Relaxed crystal structures

Li3Mn2(CO3)3F (Cc), relaxed in r2SCAN+U:
{"group": "Cc", "cell": {"a": 7.541, "b": 15.484, "c": 6.332, "beta": 102.78}, "sites": [["Li", "4a", -0.0184, 0.102, -0.0019], ["Li", "4a", 0, 0.1082, 0.5], ["Li", "4a", 0.3024, 0.1709, 0.8622], ["Mn", "4a", 0.1342, 0.4808, 0.648], ["Mn", "4a", 0.3724, 0.1869, 0.3517], ["C", "4a", 0.2018, 0.3145, 0.1247], ["C", "4a", 0.1849, 0.3052, 0.6251], ["C", "4a", 0.259, 0.0014, 0.3162], ["O", "4a", 0.0233, 0.3395, 0.5917], ["O", "4a", 0.086, 0.376, 0.0824], ["O", "4a", 0.1558, 0.2389, 0.0441], ["O", "4a", 0.1613, 0.066, 0.8125], ["O", "4a", 0.1871, 0.0774, 0.3068], ["O", "4a", 0.2044, 0.2258, 0.5762], ["O", "4a", 0.3197, 0.3533, 0.707], ["O", "4a", 0.3597, 0.3253, 0.2455], ["O", "4a", 0.4318, 0.0065, 0.8299], ["F", "4a", 0.3271, 0.5, 0.9531]]}

MnOF (Pmn21), relaxed in r2SCAN+U:
{"group": "Pmn2_1", "cell": {"a": 3.175, "b": 4.594, "c": 4.518}, "sites": [["Mn", "2a", 0, 0.2852, 0], ["O", "2a", 0, 0.5483, 0.3158], ["F", "2a", 0, 0.9568, 0.7121]]}

MnO (P63/mmc), relaxed in r2SCAN+U:
{"group": "P6_3/mmc", "cell": {"a": 3.081, "c": 5.364}, "sites": [["Mn", "2a", 0, 0, 0], ["O", "2c", "1/3", "2/3", 0.25]]}

MnO (P42/mnm), relaxed in r2SCAN+U:
{"group": "P4_2/mnm", "cell": {"a": 5.754, "c": 3.366}, "sites": [["Mn", "4f", 0.1793, 0.1793, 0], ["O", "4g", 0.1824, 0.8176, 0]]}

LiMnO2 (C2/c), relaxed in r2SCAN+U:
{"group": "C2/c", "cell": {"a": 9.932, "b": 3.071, "c": 4.985, "beta": 103.63}, "sites": [["Li", "4e", 0, 0.2867, 0.25], ["Mn", "4c", 0.25, 0.25, 0], ["O", "8f", 0.3633, 0.7999, 0.8657]]}

LiMnO2 (I41/a), relaxed in r2SCAN+U:
{"group": "I4_1/a", "origin": 2, "cell": {"a": 6.077, "c": 7.963}, "sites": [["Li", "8d", 0, 0, 0.5], ["Mn", "8c", 0, 0, 0], ["O", "16f", 0.0282, 0.0113, 0.2392]]}

Li3MnO2F2 (Cc), relaxed in r2SCAN+U:
{"group": "Cc", "cell": {"a": 11.652, "b": 11.657, "c": 5.005, "beta": 125.82}, "sites": [["Mn", "4a", 0, 0.9324, 0], ["Mn", "4a", 0.7497, 0.1903, 0.0228], ["Li", "4a", 0.7524, 0.9365, 0.0227], ["Li", "4a", 0.5008, 0.1863, 0.0124], ["Li", "4a", 0.7549, 0.6795, -0.0054], ["Li", "4a", 0.4876, 0.9439, -0.0117], ["Li", "4a", 0.4996, 0.6859, -0.0008], ["Li", "4a", 0.2409, 0.9377, -0.0181], ["O", "4a", 0.8672, 0.0722, 0.0248], ["O", "4a", 0.6317, 0.3018, 0.0092], ["O", "4a", 0.8767, 0.8164, 0.9908], ["O", "4a", 0.1079, 0.0529, 0.9673], ["F", "4a", 0.6141, 0.0559, 0.0049], ["F", "4a", 0.8729, 0.3223, -0.017], ["F", "4a", 0.6261, 0.8169, 0.0241], ["F", "4a", 0.376, 0.0622, 0.0028]]}

Li6Mn2O5F3 (Cc), relaxed in r2SCAN+U:
{"group": "Cc", "cell": {"a": 11.532, "b": 11.537, "c": 4.995, "beta": 125.75}, "sites": [["Mn", "4a", 0, 0.9341, 0], ["Mn", "4a", 0.7422, 0.1835, 0.0281], ["Li", "4a", 0.7442, 0.9415, 0.0035], ["Li", "4a", 0.5014, 0.1844, 0.0086], ["Li", "4a", 0.7529, 0.68, 1.0039], ["Li", "4a", 0.5041, 0.9502, 1.0141], ["Li", "4a", 0.4982, 0.6864, 1.0045], ["Li", "4a", 0.2453, 0.9376, 0.9939], ["O", "4a", 0.8706, 0.0729, 0.0285], ["O", "4a", 0.6329, 0.3035, 0.0148], ["O", "4a", 0.8719, 0.8158, 0.9791], ["O", "4a", 0.1089, 0.0547, 0.9685], ["O", "4a", 0.6296, 0.0725, 0.007], ["F", "4a", 0.8613, 0.3088, 0.9905], ["F", "4a", 0.6254, 0.8137, 0.0323], ["F", "4a", 0.3796, 0.0602, 0.0229]]}

Li6Mn2O5F3 (Cc), relaxed in HSE06:
{"group": "Cc", "cell": {"a": 11.548, "b": 11.552, "c": 5, "beta": 125.84}, "sites": [["Mn", "4a", 0, 0.934, 0], ["Mn", "4a", 0.7434, 0.183, 0.032], ["Li", "4a", 0.7453, 0.9418, 0.0067], ["Li", "4a", 0.5028, 0.1845, 0.0089], ["Li", "4a", 0.7545, 0.6799, 0.0043], ["Li", "4a", 0.505, 0.9505, 0.0166], ["Li", "4a", 0.4997, 0.6861, 0.0077], ["Li", "4a", 0.244, 0.937, 0.9889], ["O", "4a", 0.8704, 0.0745, 0.0321], ["O", "4a", 0.6358, 0.3016, 0.0176], ["O", "4a", 0.8728, 0.8163, 0.9778], ["O", "4a", 0.1074, 0.0534, 0.9656], ["O", "4a", 0.6319, 0.0733, 0.0101], ["F", "4a", 0.8613, 0.3086, 0.991], ["F", "4a", 0.627, 0.814, 0.0376], ["F", "4a", 0.3813, 0.0601, 0.0268]]}

Li6Mn2O5F3 (C2/m), relaxed in r2SCAN+U:
{"group": "C2/m", "cell": {"a": 9.817, "b": 11.511, "c": 4.987, "beta": 108.08}, "sites": [["Mn", "4g", 0, 0.1255, 0], ["Mn", "4e", 0.25, 0.25, 0], ["Li", "4g", 0, 0.3793, 0], ["Li", "4i", 0.2488, 0, -0.0012], ["Li", "2c", 0, 0, 0.5], ["Li", "2d", 0, 0.5, 0.5], ["Li", "4h", 0, 0.2499, 0.5], ["Li", "8j", 0.2476, 0.1219, 0.509], ["O", "4i", 0.1078, 0, 0.2231], ["O", "8j", 0.1236, 0.2417, 0.2251], ["O", "8j", 0.3735, 0.3671, 0.2231], ["F", "8j", 0.3821, 0.1167, 0.2676], ["F", "4i", 0.6269, 0, 0.2434]]}
